Relaxed point defects in Cu2AgAsS4 (I-4)

Each is one defect in a periodic cell, named by the atoms that it adds and removes. Nearby atoms may have rearranged, and its site needn't be the most stable one. Unless it was free, the lattice is the bulk crystal's, which may come from another functional.

One S vacancy (Ag6As6Cu12S23, charge -2), loosely relaxed in r2SCAN:
47
Lattice="2.6765 -8.0294 -5.4533 2.6765 8.0294 -5.4533 8.0294 -2.6765 5.4533" pbc="T T T"
Cu 5.341 -2.701 -8.223
As 7.953 -0.028 -8.109
S 6.82 -3.939 -6.97
S 9.315 -1.473 -6.903
S 3.922 -1.433 -6.917
S 6.716 1.463 -6.904
S 4.026 3.925 -6.876
Ag 5.387 -5.321 -5.517
Cu 8.079 -2.745 -5.501
Cu 13.248 -2.694 -5.489
Cu 2.813 2.702 -5.462
Cu 7.923 2.728 -5.495
Ag 10.61 0.013 -5.363
Ag 5.305 0.056 -5.421
S 3.989 -3.856 -4.055
S 6.792 -1.448 -4.104
S 6.636 3.942 -4.063
S 6.681 -6.794 -3.987
S 9.21 -3.995 -4.027
S 12.126 -1.426 -3.991
S 9.168 1.521 -4.014
S 3.886 6.817 -4.046
S 3.981 1.507 -3.938
Cu 8.452 -0.36 -3.107
Cu 2.736 -5.259 -2.767
As 10.749 -2.743 -2.767
Cu 7.999 -5.44 -2.729
As 5.423 -2.66 -2.691
Cu 2.604 0.099 -2.75
As 10.715 2.681 -2.693
As 5.485 2.612 -2.611
S 9.635 -1.286 -1.46
S 4.189 -1.003 -1.538
S 9.329 4.133 -1.498
S 9.42 -6.587 -1.376
S 6.632 -4.159 -1.422
S 1.189 1.248 -1.398
Ag 8.092 -2.654 -0.111
Ag 2.751 -2.462 -0.124
Cu 10.686 -5.317 0.034
Ag 8.341 2.84 0.265
Cu 5.008 -0.377 0.353
S 9.443 -4.064 1.442
S 6.646 -1.332 1.404
S 9.47 1.102 1.445
Cu 5.273 -2.674 2.619
As 7.968 -0.022 2.787

One Ag vacancy (Ag5As6Cu12S24, charge -1), relaxed in r2SCAN:
47
Lattice="2.6765 -8.0294 -5.4533 2.6765 8.0294 -5.4533 8.0294 -2.6765 5.4533" pbc="T T T"
Cu 5.301 -2.613 -8.15
As 7.988 0.001 -8.141
Cu 5.388 2.609 -8.145
S 6.84 -3.931 -6.928
S 9.241 -1.387 -6.892
S 3.88 3.94 -6.89
S 3.986 -1.222 -6.795
S 6.734 1.229 -6.814
Ag 5.383 -5.326 -5.46
Cu 2.761 -2.626 -5.496
Cu 7.959 2.626 -5.522
Cu 7.983 -2.611 -5.402
Cu 2.713 2.622 -5.399
S 6.568 -1.38 -4.116
S 4.087 1.354 -4.124
S 6.737 -6.832 -3.982
S 3.925 -3.917 -3.986
S 9.28 -3.868 -4.005
S 12.09 -1.477 -3.997
S 9.257 1.456 -4.017
S 6.741 3.856 -3.994
S 3.953 6.812 -4.02
As 5.374 -2.675 -2.776
Cu 7.952 -0.08 -2.8
Cu 2.737 0.036 -2.799
As 5.3 2.63 -2.768
Cu 8.007 -5.35 -2.744
As 10.728 -2.711 -2.687
As 10.709 2.64 -2.748
Cu 8.004 5.338 -2.747
S 9.551 -6.603 -1.465
S 4.173 -1.3 -1.473
S 9.5 -1.258 -1.487
S 1.239 1.275 -1.467
S 6.555 1.302 -1.453
S 9.529 4.071 -1.478
S 6.544 -4.074 -1.434
Ag 8.058 -7.991 -0.003
Ag 2.709 -2.679 -0.003
Ag 8.063 -2.659 -0.001
Cu 0.009 0.009 -0.007
Cu 5.357 0.004 -0.009
Ag 8.048 2.703 0.007
S 9.451 -4.154 1.449
S 6.617 -1.217 1.447
S 9.452 1.217 1.467
As 8.04 -0.009 2.722

One Cu vacancy (Ag6As6Cu11S24, charge -1), loosely relaxed in r2SCAN:
47
Lattice="2.6765 -8.0294 -5.4533 2.6765 8.0294 -5.4533 8.0294 -2.6765 5.4533" pbc="T T T"
Cu 5.338 -0.009 -10.868
Cu 5.327 -2.666 -8.197
As 8.043 -0.04 -8.14
S 6.887 1.371 -6.966
S 6.828 -3.96 -6.924
S 3.869 -1.385 -6.891
S 9.295 -1.423 -6.89
S 3.837 3.994 -6.925
Cu 8.043 -2.688 -5.464
Ag 5.391 0.051 -5.495
Ag 5.361 -5.304 -5.389
Cu 2.686 -2.65 -5.417
Ag 10.759 -0.009 -5.394
S 6.748 -6.856 -3.991
S 9.242 -3.955 -3.995
S 3.957 -3.843 -3.959
S 6.784 -1.433 -4.021
S 3.935 1.464 -4.031
S 9.299 1.479 -4.005
S 6.74 3.874 -4.039
S 3.968 6.789 -4.011
S 12.076 -1.524 -3.942
As 5.362 -2.669 -2.781
As 10.687 -2.716 -2.771
Cu 7.982 -5.395 -2.707
Cu 2.654 0.02 -2.735
Cu 8.042 0.002 -2.744
As 5.349 2.668 -2.746
As 10.684 2.672 -2.681
S 4.182 -1.257 -1.487
S 9.518 -1.291 -1.478
S 6.573 1.301 -1.454
S 9.477 4.12 -1.469
S 9.517 -6.629 -1.422
S 6.562 -4.037 -1.443
S 1.209 1.291 -1.395
Ag 2.693 -2.67 -0.066
Cu 5.369 -5.371 -0.03
Ag 8.064 -2.658 0.001
Cu 5.371 -0.002 -0.011
Cu 10.7 0.019 -0.018
Ag 8.064 2.695 0.008
S 6.624 -1.214 1.443
S 9.405 -4.134 1.486
S 9.416 1.192 1.472
Cu 5.333 -2.695 2.683
As 8.018 -0.017 2.757

One As vacancy (Ag6As5Cu12S24, charge -5), relaxed in r2SCAN:
47
Lattice="2.6765 -8.0294 -5.4533 2.6765 8.0294 -5.4533 8.0294 -2.6765 5.4533" pbc="T T T"
Cu 5.329 2.688 -8.166
Cu 5.325 -2.705 -8.096
S 6.721 -3.926 -6.922
S 3.895 -1.363 -6.908
S 9.236 -1.436 -6.911
S 6.828 1.456 -6.88
S 3.878 3.928 -6.844
Cu 7.833 -2.688 -5.491
Ag 5.42 -5.25 -5.372
Ag 5.25 0.235 -5.421
Ag 5.475 5.235 -5.402
Cu 2.727 7.941 -5.384
S 6.856 -6.842 -4.115
S 9.227 -3.848 -4.136
S 6.675 -1.331 -4.067
S 9.254 1.335 -4.053
S 3.827 -3.878 -4.04
S 12.117 -1.5 -3.981
S 3.858 1.522 -3.97
S 6.777 3.821 -3.958
S 3.972 6.727 -3.967
Cu 8.063 -5.364 -2.846
As 10.718 2.605 -2.767
Cu 8.041 5.228 -2.839
As 5.385 -8.032 -2.739
As 5.391 -2.719 -2.734
As 10.634 -2.675 -2.717
Cu 7.959 0.015 -2.705
Cu 2.742 0.097 -2.729
S 9.503 -6.595 -1.523
S 4.155 -1.293 -1.498
S 9.449 -1.192 -1.466
S 6.566 1.216 -1.471
S 9.556 4.049 -1.468
S 6.761 -4.257 -1.384
S 1.341 1.133 -1.287
Ag 7.884 2.693 -0.155
Ag 8.087 -8.059 -0.051
Cu 5.45 -0.038 -0.059
Cu 10.632 -5.278 -0.034
Ag 8.034 -2.648 0.024
Cu 5.375 -5.302 0.057
Cu 10.636 0.002 0.102
S 9.393 1.398 1.38
S 9.493 -4.062 1.521
S 6.622 -1.244 1.543
As 8.156 -0.023 2.764

One As vacancy (Ag6As5Cu12S24, charge -6, atomic moments summing to 0.8 μB), relaxed in r2SCAN:
47
Lattice="2.6765 -8.0294 -5.4533 2.6765 8.0294 -5.4533 8.0294 -2.6765 5.4533" pbc="T T T"
Cu 5.406 -0.065 -10.831
Cu 5.332 2.715 -8.153
Cu 5.355 -2.727 -8.104
S 6.769 -3.955 -6.95
S 3.926 -1.388 -6.905
S 9.235 -1.425 -6.896
S 6.798 1.445 -6.858
S 3.862 3.951 -6.841
Cu 7.866 -2.718 -5.515
Ag 5.422 -5.262 -5.433
Ag 5.285 0.157 -5.372
S 6.84 -6.809 -4.092
S 9.264 -3.865 -4.148
S 3.866 -3.902 -4.028
S 6.653 -1.457 -4.02
S 12.128 -1.483 -3.973
S 9.208 1.28 -4.04
S 3.902 1.565 -4.016
S 6.811 3.84 -3.984
S 3.964 6.721 -3.97
Cu 8.115 -5.368 -2.865
Cu 2.69 0.189 -2.83
As 5.372 -8.017 -2.733
As 10.66 -2.697 -2.717
Cu 7.9 -0.022 -2.711
As 5.321 -2.705 -2.572
S 9.471 -6.55 -1.483
S 9.445 -1.221 -1.498
S 3.99 -1.13 -1.485
S 9.557 4.072 -1.469
S 6.844 -4.308 -1.375
S 6.559 1.193 -1.447
S 1.319 1.154 -1.328
Ag 7.929 2.675 -0.178
Ag 8.09 -8.043 -0.035
Cu 5.393 -5.326 0.035
Cu 10.681 -5.287 -0.003
Ag 2.842 -2.763 0.029
Ag 8.022 -2.634 0.032
Cu 5.398 -0.037 -0.042
Cu 10.636 -0.014 0.046
S 9.4 1.35 1.398
S 9.501 -4.047 1.499
S 6.608 -1.231 1.531
Cu 5.371 -2.785 2.626
As 8.03 -5.414 2.657
As 8.117 0.004 2.793

One interstitial S atom (Ag6As6Cu12S25, charge -2), loosely relaxed in r2SCAN:
49
Lattice="2.6765 -8.0294 -5.4533 2.6765 8.0294 -5.4533 8.0294 -2.6765 5.4533" pbc="T T T"
Cu 5.181 -2.439 -8.21
Cu 5.361 2.693 -8.121
S 6.567 -3.875 -7.106
S 9.062 -1.298 -7.104
S 6.787 1.432 -6.875
S 3.935 3.95 -6.839
S 4.072 -1.29 -6.625
Cu 7.667 -2.535 -5.8
Ag 5.315 -5.323 -5.567
Ag 10.731 -0.269 -5.56
Cu 2.751 -2.663 -5.395
Cu 13.09 -2.631 -5.43
Cu 8.039 2.571 -5.346
Cu 2.817 2.716 -5.294
Ag 5.296 5.31 -5.267
Ag 5.701 -0.051 -5.157
S 9.689 -3.294 -5.064
S 8.998 -5.091 -4.547
S 6.661 -6.764 -4.056
S 3.799 6.867 -4.119
S 9.45 1.393 -4.044
S 6.736 3.8 -3.958
S 3.976 -3.923 -3.933
S 7.029 -1.692 -3.866
S 4.023 1.4 -3.939
S 12.053 -1.419 -3.797
As 5.21 -7.929 -2.863
As 5.401 -2.747 -2.663
Cu 8.363 -0.099 -2.703
Cu 2.693 -0.029 -2.683
As 10.734 2.672 -2.661
Cu 7.97 5.299 -2.733
As 10.653 -2.819 -2.554
As 5.365 2.593 -2.556
Cu 8.068 -5.332 -2.518
S 6.528 0.783 -1.708
S 4.083 -1.417 -1.388
S 1.09 1.218 -1.421
S 9.332 3.972 -1.378
S 9.518 -6.639 -1.318
S 6.604 -4.141 -1.324
S 9.627 -1.279 -1.226
Ag 8.329 1.814 -0.498
Cu 5.28 -0.053 0.018
Ag 8.035 -2.649 0.078
S 9.45 -4.152 1.497
S 6.547 -1.222 1.525
S 9.481 1.241 1.556
As 8.009 0.005 2.759

One interstitial Ag atom (Ag7As6Cu12S24, charge +1), loosely relaxed in r2SCAN:
49
Lattice="2.6765 -8.0294 -5.4533 2.6765 8.0294 -5.4533 8.0294 -2.6765 5.4533" pbc="T T T"
S 6.566 -1.084 -9.424
Cu 5.324 -2.575 -8.181
As 7.918 0.15 -8.133
S 6.789 -3.863 -6.929
S 3.873 -1.296 -6.911
S 6.735 1.512 -6.884
S 9.027 -1.171 -6.756
S 4.022 3.961 -6.809
Ag 5.389 -5.292 -5.462
Cu 2.715 -7.798 -5.392
Cu 7.954 -2.664 -5.4
Ag 5.34 0.054 -5.42
S 6.482 3.746 -4.125
S 6.732 -6.747 -3.958
S 3.924 -3.862 -4.034
S 9.312 -3.83 -4.044
S 6.703 -1.43 -3.968
S 12.046 -1.333 -4.022
S 3.791 1.418 -4.029
S 9.278 1.49 -3.927
Cu 8.014 -5.239 -2.77
As 10.701 -2.604 -2.757
Cu 2.656 -5.296 -2.747
As 5.3 -2.655 -2.736
Cu 2.614 0.001 -2.702
Cu 7.957 0.027 -2.695
As 5.125 2.619 -2.718
Cu 8.112 3.611 -2.702
S 9.512 -6.548 -1.531
S 4.161 -1.2 -1.467
S 9.512 -1.217 -1.478
S 1.21 1.382 -1.463
S 6.507 -4.035 -1.448
S 6.46 1.344 -1.442
S 9.761 4.016 -1.363
Ag 8.201 -2.859 -0.151
Ag 8.051 -7.868 -0.052
Cu 10.726 -5.316 -0.053
Ag 8.006 2.725 -0.085
Cu 5.388 -5.363 0.014
Cu 10.694 0.064 -0.021
Ag 2.697 -2.413 0.056
Cu 5.291 0.042 0.073
S 6.96 -1.037 1.16
S 9.479 1.361 1.424
S 9.485 -4.153 1.474
Ag 4.971 -1.946 2.196
As 8.101 0.123 2.669
As 8.195 -5.423 2.773

One interstitial Cu atom (Ag6As6Cu13S24, charge +1), relaxed in r2SCAN:
49
Lattice="2.6765 -8.0294 -5.4533 2.6765 8.0294 -5.4533 8.0294 -2.6765 5.4533" pbc="T T T"
Cu 5.264 -2.682 -8.165
As 7.973 -0.052 -8.144
S 6.863 -3.989 -6.947
S 9.242 -1.395 -6.884
S 6.825 1.405 -6.91
S 3.889 3.987 -6.882
S 3.903 -1.375 -6.837
Ag 5.284 -5.333 -5.461
Cu 8.042 -2.679 -5.451
Cu 8.067 -5.362 -5.37
Cu 13.372 -2.678 -5.435
Ag 5.407 0.031 -5.42
S 3.898 1.445 -4.053
S 6.756 3.917 -4.067
S 6.715 -6.839 -4.01
S 3.928 -3.879 -3.998
S 9.294 -3.892 -3.991
S 6.756 -1.476 -3.993
S 12.118 -1.451 -3.974
S 9.273 1.456 -4.001
S 3.891 6.776 -3.971
As 5.357 2.655 -2.881
Cu 8.003 -5.383 -2.762
Cu 8.09 -0.069 -2.764
Cu 2.646 -0.02 -2.759
Cu 2.669 -5.336 -2.729
As 5.354 -2.695 -2.724
As 10.758 -2.665 -2.678
As 10.694 2.66 -2.731
S 9.501 -6.627 -1.453
S 4.169 -1.253 -1.493
S 1.188 1.271 -1.455
S 6.576 1.313 -1.478
S 9.512 4.096 -1.484
S 6.572 -4.058 -1.439
S 9.539 -1.282 -1.436
Ag 8.046 -8.013 0.02
Cu 5.367 -5.352 -0.019
Cu 10.694 -5.349 0.002
Ag 2.69 -2.584 -0.019
Ag 8.05 -2.647 0.007
Cu 5.361 0.01 -0.014
Cu 10.697 0.033 -0.012
Ag 8.15 2.727 0.038
S 9.401 -4.154 1.449
S 6.602 -1.217 1.437
S 9.423 1.184 1.486
Cu 5.328 -2.678 2.697
As 7.994 -0.023 2.737

One interstitial As atom (Ag6As7Cu12S24, charge +3), loosely relaxed in r2SCAN:
49
Lattice="2.6765 -8.0294 -5.4533 2.6765 8.0294 -5.4533 8.0294 -2.6765 5.4533" pbc="T T T"
Cu 5.33 2.664 -8.212
Cu 5.453 -2.484 -8.087
S 6.806 -3.904 -6.939
S 3.916 -1.378 -6.864
S 6.838 1.415 -6.935
S 3.811 3.931 -6.919
S 9.271 -1.338 -6.848
Cu 8.055 -2.677 -5.481
Ag 5.436 -5.27 -5.38
Cu 2.698 -2.629 -5.418
Ag 5.383 0.094 -5.41
Ag 10.76 0.02 -5.333
S 3.817 1.51 -4.088
S 6.639 3.968 -4.122
S 6.765 -6.809 -3.972
S 3.938 -3.87 -3.985
S 9.256 -3.944 -4.011
S 6.747 -1.474 -4.038
S 12.186 -1.522 -4.047
S 9.23 1.493 -4.038
S 3.991 6.811 -4.037
As 10.811 -2.804 -2.862
As 5.192 2.802 -2.906
Cu 7.997 -0.008 -2.767
As 5.37 -8.013 -2.705
Cu 8.001 -5.371 -2.684
As 5.364 -2.681 -2.736
Cu 2.661 0.02 -2.733
As 10.664 2.642 -2.745
Cu 7.853 5.206 -2.628
S 9.545 -1.379 -1.529
S 4.213 -1.224 -1.492
S 6.458 1.372 -1.511
S 9.503 4.068 -1.461
S 9.49 -6.576 -1.356
S 6.572 -4.034 -1.428
S 1.292 1.324 -1.366
Ag 2.627 -2.568 -0.181
As 7.921 -0.066 -0.229
Cu 0.089 -0.049 -0.05
Cu 5.31 -5.293 -0.014
Cu 10.487 0.116 0.037
Ag 8.037 2.699 0.008
Ag 7.991 -2.704 0.137
Cu 5.408 -0.065 0.117
S 9.424 -4.157 1.501
S 6.517 -1.326 1.677
S 9.462 1.389 1.662
As 8.046 0.036 2.951

S in place of one Ag atom (Ag5As6Cu12S25, charge +1), relaxed in r2SCAN:
48
Lattice="2.6765 -8.0294 -5.4533 2.6765 8.0294 -5.4533 8.0294 -2.6765 5.4533" pbc="T T T"
Cu 5.283 -2.618 -8.262
Cu 5.271 2.585 -8.237
S 6.865 1.382 -7.08
S 3.812 -1.363 -7.015
S 9.233 -1.33 -6.974
S 6.817 -3.777 -6.897
S 3.916 3.889 -6.872
Cu 8.04 2.564 -5.497
Ag 5.428 -5.225 -5.444
Cu 7.917 -2.355 -5.407
Cu 2.814 2.467 -5.394
Ag 5.373 5.286 -5.391
S 5.424 0.189 -4.823
S 6.775 -6.852 -4.143
S 3.81 -3.941 -4.066
S 9.147 -3.758 -4.071
S 12.063 -1.494 -4.089
S 3.94 6.813 -4.079
S 9.348 1.426 -4.048
S 6.817 3.839 -3.986
S 6.72 -1.145 -3.853
S 3.949 1.24 -3.808
As 5.358 -8.009 -2.847
Cu 7.958 -5.371 -2.85
As 10.662 -2.683 -2.791
As 5.229 -2.831 -2.735
As 10.705 2.609 -2.7
Cu 2.539 -0.209 -2.633
Cu 8.151 0.169 -2.594
As 5.441 2.822 -2.561
S 9.518 -6.618 -1.614
S 6.535 -4.138 -1.489
S 9.51 4.049 -1.477
S 4.156 -1.366 -1.433
S 9.51 -1.313 -1.438
S 1.258 1.312 -1.426
S 6.615 1.38 -1.316
Ag 8.108 -8 -0.114
Cu 10.674 -5.37 -0.117
Cu 5.403 -0.078 -0.061
Ag 8.033 -2.756 -0.049
Ag 8.14 2.762 0.19
S 9.389 -4.229 1.43
S 6.648 -1.278 1.401
S 9.537 1.091 1.427
Cu 5.34 -2.665 2.694
As 8.055 -0.062 2.681
Cu 8.043 -2.675 5.385

S in place of one Cu atom (Ag6As6Cu11S25, charge +1), loosely relaxed in r2SCAN:
48
Lattice="2.6765 -8.0294 -5.4533 2.6765 8.0294 -5.4533 8.0294 -2.6765 5.4533" pbc="T T T"
S 5.521 0.049 -10.079
S 6.604 -1.312 -8.989
Cu 5.134 -2.933 -8.03
S 6.878 -3.98 -6.949
S 3.86 4.059 -6.872
S 3.853 -1.455 -6.811
S 9.369 -1.481 -6.8
S 6.914 1.389 -6.8
Ag 5.232 -5.338 -5.703
Cu 8.052 -2.74 -5.42
Ag 5.352 0.001 -5.441
Ag 10.994 -0.205 -5.322
S 6.656 -6.725 -4.083
S 9.365 1.346 -4.118
S 3.902 1.502 -4.108
S 6.722 3.946 -4.076
S 9.251 -4.026 -4.032
S 3.991 -3.948 -4.035
S 6.739 -1.492 -4.027
S 12.296 -1.419 -3.543
Cu 2.646 -0.017 -2.893
Cu 8.017 -0.016 -2.797
As 5.353 2.658 -2.836
Cu 7.988 -5.442 -2.734
As 5.341 -2.683 -2.738
As 10.569 -2.852 -2.641
As 5.572 -7.943 -2.541
Cu 2.837 -5.109 -2.503
S 1.129 1.312 -1.728
S 9.571 4.087 -1.7
S 9.47 -6.713 -1.513
S 6.573 -4.039 -1.459
S 4.097 -1.242 -1.526
S 9.513 -1.249 -1.507
S 6.534 1.278 -1.549
Ag 8.014 2.839 -0.282
Cu 5.251 0.1 -0.055
Cu 10.691 -5.501 -0.027
Cu 5.415 -5.301 0.038
Ag 8.058 -2.628 -0.039
Cu 10.652 0.073 -0.035
Ag 2.596 -2.495 0.064
S 9.426 -4.199 1.328
S 6.547 -1.172 1.289
S 9.307 1.312 1.291
As 7.981 0.001 2.544
As 8.007 -5.375 2.596
Cu 5.365 -2.641 2.617

Ag in place of one S atom (Ag7As6Cu12S23, charge +1), loosely relaxed in r2SCAN:
48
Lattice="2.6765 -8.0294 -5.4533 2.6765 8.0294 -5.4533 8.0294 -2.6765 5.4533" pbc="T T T"
Cu 5.316 -2.705 -8.213
As 7.962 -0.021 -8.147
S 6.791 -3.928 -6.946
S 3.908 -1.411 -6.899
S 9.255 -1.363 -6.898
S 6.816 1.432 -6.902
S 3.945 4.051 -6.864
Cu 8.036 -2.677 -5.517
Ag 5.281 0.126 -5.453
Cu 2.734 2.753 -5.482
Ag 5.39 -5.316 -5.436
Cu 2.679 -2.658 -5.445
Ag 10.68 0.03 -5.364
S 6.763 -1.395 -4.093
S 6.613 3.979 -4.07
S 6.705 -6.824 -3.957
S 9.248 -3.909 -4.045
S 3.968 -3.84 -3.987
S 12.105 -1.457 -3.987
S 3.933 1.562 -3.97
S 9.222 1.554 -4.039
S 3.895 6.815 -4.012
Cu 8.42 -0.291 -3.096
As 5.433 -2.667 -2.758
Cu 7.922 5.362 -2.806
Cu 8.047 -5.371 -2.736
Cu 2.664 -5.325 -2.725
As 10.734 -2.734 -2.748
Cu 2.607 0.119 -2.737
As 5.419 2.665 -2.658
S 4.32 -1.047 -1.559
S 6.569 -4.077 -1.452
S 9.589 -1.268 -1.462
S 9.431 4.076 -1.502
S 9.478 -6.629 -1.416
Ag 6.614 0.74 -1.363
S 1.174 1.307 -1.375
Ag 8.152 -2.749 -0.112
Ag 2.774 -2.363 -0.131
Cu 5.256 -5.25 -0.005
Cu 10.61 5.32 -0.019
Ag 8.174 2.749 0.097
Cu 5.049 -0.459 0.43
S 9.389 1.156 1.445
S 9.457 -4.119 1.503
S 6.74 -1.356 1.469
As 8.037 -5.344 2.727
As 8 -0.016 2.788

Ag in place of one S atom (Ag7As6Cu12S23, charge -1), relaxed in r2SCAN:
48
Lattice="2.6765 -8.0294 -5.4533 2.6765 8.0294 -5.4533 8.0294 -2.6765 5.4533" pbc="T T T"
Cu 5.296 -2.717 -8.142
As 7.933 -0.019 -8.149
S 6.834 -3.962 -6.977
S 9.248 -1.371 -6.913
S 6.706 1.328 -6.864
S 3.941 4.064 -6.923
S 3.914 -1.442 -6.838
Ag 5.41 -5.34 -5.529
Cu 8.077 -2.743 -5.526
Cu 2.694 -2.674 -5.334
Ag 10.624 0.045 -5.34
Ag 5.301 -0.042 -5.232
S 9.269 -3.982 -4.077
S 3.931 1.66 -4.114
S 6.659 3.963 -4.137
S 4.003 -3.961 -4.003
S 6.777 -1.561 -3.99
S 12.083 -1.48 -3.99
S 9.169 1.541 -3.99
S 3.866 6.797 -3.993
S 6.633 -6.784 -3.91
Cu 8.481 -0.379 -3.152
Cu 2.517 0.352 -2.895
Cu 8.115 -5.472 -2.784
Cu 2.684 -5.348 -2.746
As 10.753 -2.796 -2.738
As 5.45 2.644 -2.733
As 5.334 -2.807 -2.485
Ag 6.255 0.264 -1.922
S 6.714 -4.302 -1.475
S 9.614 -1.328 -1.472
S 3.895 -0.694 -1.513
S 1.115 1.331 -1.452
S 9.442 4.116 -1.547
S 9.443 -6.59 -1.361
Ag 7.987 -2.67 -0.161
Cu 5.229 -5.324 -0.107
Ag 2.813 -2.412 -0.135
Cu 10.702 0.154 -0.105
Cu 10.624 5.339 -0.023
Ag 8.334 2.796 0.128
Cu 4.987 -0.351 0.335
S 9.428 -4.047 1.444
S 6.624 -1.291 1.396
S 9.402 1.135 1.51
Cu 5.238 -2.663 2.623
As 8.055 -5.307 2.672
As 7.901 0.023 2.798

Ag in place of one S atom (Ag7As6Cu12S23, charge -3), loosely relaxed in r2SCAN:
48
Lattice="2.6765 -8.0294 -5.4533 2.6765 8.0294 -5.4533 8.0294 -2.6765 5.4533" pbc="T T T"
Cu 5.093 -2.598 -8.363
As 7.825 -0.11 -8.042
S 3.904 -1.306 -6.918
S 4.099 4.222 -6.892
S 9.188 -1.493 -6.771
S 6.686 1.334 -6.771
Cu 2.918 2.813 -5.713
Cu 7.983 -3.006 -5.576
Ag 5.595 -5.33 -5.51
Cu 2.862 -2.579 -5.325
Ag 10.566 0.039 -5.331
Ag 5.398 -0.242 -5.158
S 8.791 -4.978 -4.809
S 6.65 4.082 -4.261
S 3.974 1.576 -4.211
S 3.801 6.824 -4.078
S 4.13 -3.929 -3.982
S 6.918 -1.736 -3.975
S 12.111 -1.329 -3.88
S 9.127 1.526 -3.915
S 6.541 -6.866 -3.684
As 10.607 -2.729 -2.861
Cu 8.299 -0.287 -2.933
As 5.379 2.762 -2.888
Cu 2.634 0.342 -2.802
Cu 7.848 5.369 -2.776
Cu 8.277 -5.498 -2.731
Cu 2.778 -5.265 -2.676
As 5.483 -2.796 -2.464
S 3.983 4.133 -1.797
S 4.293 -0.482 -1.547
S 9.456 4.217 -1.498
S 6.844 -4.345 -1.449
S 9.618 -1.26 -1.394
S 1.195 1.377 -1.425
S 9.524 -6.6 -1.259
Ag 6.362 1.128 -1.075
Ag 2.909 -2.099 -0.229
Cu 5.315 -5.346 -0.056
Ag 8.038 -2.677 -0.08
Cu 10.594 -10.547 0.028
Ag 8.466 2.773 0.131
Cu 4.925 -0.368 0.549
S 9.531 -4.01 1.471
S 6.626 -1.335 1.485
S 9.451 1.018 1.451
As 8.089 -5.227 2.702
As 7.94 0.041 2.813

Cu in place of one S atom (Ag6As6Cu13S23, charge +1), loosely relaxed in r2SCAN:
48
Lattice="2.6765 -8.0294 -5.4533 2.6765 8.0294 -5.4533 8.0294 -2.6765 5.4533" pbc="T T T"
As 7.985 -0.023 -8.164
Cu 5.348 2.652 -8.157
Cu 5.384 -2.685 -8.141
S 6.856 -3.952 -6.905
S 3.911 -1.41 -6.868
S 9.269 -1.351 -6.903
S 6.833 1.392 -6.882
S 3.96 4.055 -6.87
Ag 5.381 -5.32 -5.477
Cu 8.103 -2.674 -5.506
Cu 13.277 -2.705 -5.463
Ag 10.707 0.012 -5.361
Ag 5.259 0.145 -5.421
Cu 7.961 2.709 -5.426
S 6.703 -6.819 -3.997
S 3.916 -3.918 -4.005
S 9.241 -3.889 -4.003
S 12.1 -1.472 -3.954
S 6.746 -1.4 -4.022
S 9.248 1.506 -4.008
S 3.867 1.591 -3.992
S 6.646 3.926 -4.048
S 3.899 6.823 -4.002
Cu 8.378 -0.273 -3.019
Cu 8.025 -5.4 -2.756
Cu 2.497 0.124 -2.792
Cu 7.912 5.35 -2.791
As 5.376 -2.801 -2.741
As 10.719 -2.72 -2.694
Cu 5.852 0.246 -2.586
As 5.44 2.601 -2.647
S 4.254 -1.083 -1.602
S 9.438 4.073 -1.513
S 9.46 -6.63 -1.431
S 6.562 -4.137 -1.43
S 9.566 -1.282 -1.419
S 1.134 1.312 -1.384
Ag 8.058 -2.69 -0.085
Cu 10.719 0.121 -0.069
Cu 10.698 -5.361 0
Ag 2.781 -2.438 -0.037
Cu 5.052 -0.396 0.301
Ag 8.384 2.93 0.317
S 9.414 -4.133 1.45
S 6.664 -1.325 1.467
S 9.446 1.154 1.523
As 8.04 -5.351 2.727
As 7.973 -0.009 2.759

Cu in place of one S atom (Ag6As6Cu13S23, charge -1), loosely relaxed in r2SCAN:
48
Lattice="2.6765 -8.0294 -5.4533 2.6765 8.0294 -5.4533 8.0294 -2.6765 5.4533" pbc="T T T"
Cu 5.395 -2.712 -8.173
As 7.96 -0.014 -8.138
S 6.858 -4.011 -6.973
S 3.949 -1.465 -6.87
S 9.246 -1.373 -6.89
S 3.981 4.1 -6.902
S 6.741 1.322 -6.832
Ag 5.394 -5.348 -5.527
Cu 8.059 -2.756 -5.523
Cu 7.963 2.679 -5.513
Cu 2.755 -2.653 -5.351
Cu 13.304 -2.692 -5.445
Ag 10.669 0.031 -5.357
Ag 5.28 -0.056 -5.266
S 3.896 1.663 -4.145
S 6.681 3.907 -4.105
S 4.014 -3.97 -3.984
S 9.25 -3.943 -4.042
S 12.105 -1.469 -3.953
S 9.221 1.499 -3.959
S 3.94 6.795 -4.028
S 6.648 -6.761 -3.885
S 6.775 -1.527 -3.904
Cu 8.4 -0.315 -2.996
Cu 2.454 0.357 -2.937
Cu 8.124 -5.469 -2.759
Cu 7.902 5.36 -2.82
Cu 2.713 -5.353 -2.713
As 10.756 -2.768 -2.71
As 5.459 2.532 -2.738
Cu 5.811 0.01 -2.503
As 5.293 -2.85 -2.411
S 6.717 -4.291 -1.451
S 3.904 -0.537 -1.467
S 1.086 1.348 -1.455
S 9.455 4.126 -1.533
S 9.472 -6.589 -1.352
S 9.617 -1.327 -1.414
Ag 7.984 -2.673 -0.114
Ag 2.972 -2.409 -0.142
Cu 10.688 0.215 -0.127
Ag 8.342 2.872 0.186
Cu 5.073 -0.275 0.335
S 9.438 -4.077 1.439
S 6.621 -1.293 1.422
S 9.407 1.158 1.51
As 8.066 -5.31 2.694
As 7.901 0.037 2.785
